Relaxed structures: Cmce P(010) on P63mc GaN(11-20)

6 cells of P(010) on 3 of GaN(11-20), with [10-1] along [1-100]; the film is strained by +0.3% and −3.4% in the plane and +0.9% along its normal. The learned potential PET-MAD placed the film on the substrate, for up to three pairs of terminations. DFT then relaxed up to 6 Å on each side of the interface, with the rest of the substrate held and the rest of the film rigid, and the same atoms of each slab alone.

The strained slab of Cmce P(010) alone (P120), relaxed in r2SCAN+rVV10:
120
Lattice="0 5.512 0 -15.5482 0 0 0 0 38.4" pbc="T T F"
P -15.281 0.038 7.395
P -7.506 0.038 7.397
P -13.127 0.33 7.401
P -5.353 0.33 7.399
P -10.098 1.875 7.397
P -2.324 1.874 7.394
P -7.945 2.168 7.401
P -0.171 2.168 7.4
P -12.69 3.713 7.397
P -4.915 3.713 7.396
P -10.536 4.005 7.402
P -2.761 4.004 7.399
P -12.692 0.954 9.525
P -4.918 0.953 9.524
P -10.534 1.251 9.52
P -2.759 1.25 9.518
P -15.285 2.791 9.523
P -7.509 2.79 9.524
P -13.127 3.089 9.52
P -5.351 3.088 9.519
P -10.1 4.628 9.525
P -2.326 4.627 9.523
P -7.942 4.925 9.52
P -0.168 4.927 9.518
P -14.498 1.138 12.75
P -6.724 1.138 12.75
P -9.316 2.976 12.75
P -1.542 2.976 12.75
P -11.907 4.813 12.75
P -4.133 4.813 12.75
P -8.878 0.844 12.758
P -1.104 0.844 12.758
P -11.47 2.681 12.758
P -3.695 2.681 12.758
P -14.061 4.519 12.758
P -6.287 4.519 12.758
P -9.314 0.22 14.884
P -1.54 0.22 14.884
P -14.059 1.762 14.874
P -6.285 1.762 14.874
P -11.905 2.058 14.884
P -4.131 2.058 14.884
P -8.876 3.6 14.874
P -1.102 3.6 14.874
P -14.497 3.895 14.884
P -6.723 3.895 14.884
P -11.468 5.437 14.874
P -3.693 5.437 14.874
P -13.203 0.22 18.13
P -5.429 0.22 18.13
P -10.174 1.763 18.139
P -2.4 1.763 18.139
P -8.02 2.057 18.13
P -0.246 2.057 18.13
P -12.765 3.6 18.139
P -4.991 3.6 18.139
P -10.611 3.894 18.13
P -2.837 3.894 18.13
P -15.357 5.437 18.139
P -7.582 5.437 18.139
P -12.763 0.844 20.255
P -4.989 0.844 20.255
P -10.61 1.139 20.265
P -2.836 1.139 20.265
P -15.355 2.681 20.255
P -7.58 2.681 20.255
P -13.201 2.976 20.265
P -5.427 2.976 20.265
P -10.172 4.518 20.255
P -2.398 4.518 20.255
P -8.018 4.814 20.265
P -0.244 4.814 20.265
P -8.878 0.844 23.519
P -1.104 0.844 23.519
P -14.498 1.138 23.511
P -6.724 1.138 23.511
P -11.47 2.681 23.519
P -3.695 2.681 23.519
P -9.316 2.976 23.511
P -1.542 2.976 23.511
P -14.061 4.519 23.519
P -6.287 4.519 23.519
P -11.907 4.813 23.511
P -4.133 4.813 23.511
P -9.314 0.22 25.645
P -1.54 0.22 25.645
P -14.059 1.762 25.635
P -6.285 1.762 25.635
P -11.905 2.058 25.645
P -4.131 2.058 25.645
P -8.876 3.6 25.635
P -1.102 3.6 25.635
P -14.497 3.895 25.645
P -6.723 3.895 25.645
P -11.468 5.437 25.635
P -3.693 5.437 25.635
P -13.191 0.244 28.88
P -5.417 0.244 28.88
P -10.161 1.79 28.885
P -2.387 1.79 28.885
P -8.009 2.081 28.88
P -0.235 2.081 28.88
P -12.752 3.627 28.885
P -4.978 3.627 28.885
P -10.6 3.918 28.88
P -2.826 3.918 28.88
P -15.344 5.464 28.885
P -7.57 5.464 28.885
P -12.749 0.874 30.983
P -4.974 0.874 30.983
P -10.6 1.16 30.991
P -2.826 1.16 30.991
P -15.34 2.711 30.983
P -7.566 2.711 30.983
P -13.191 2.997 30.991
P -5.417 2.997 30.991
P -10.157 4.549 30.983
P -2.383 4.549 30.983
P -8.009 4.835 30.991
P -0.235 4.835 30.991
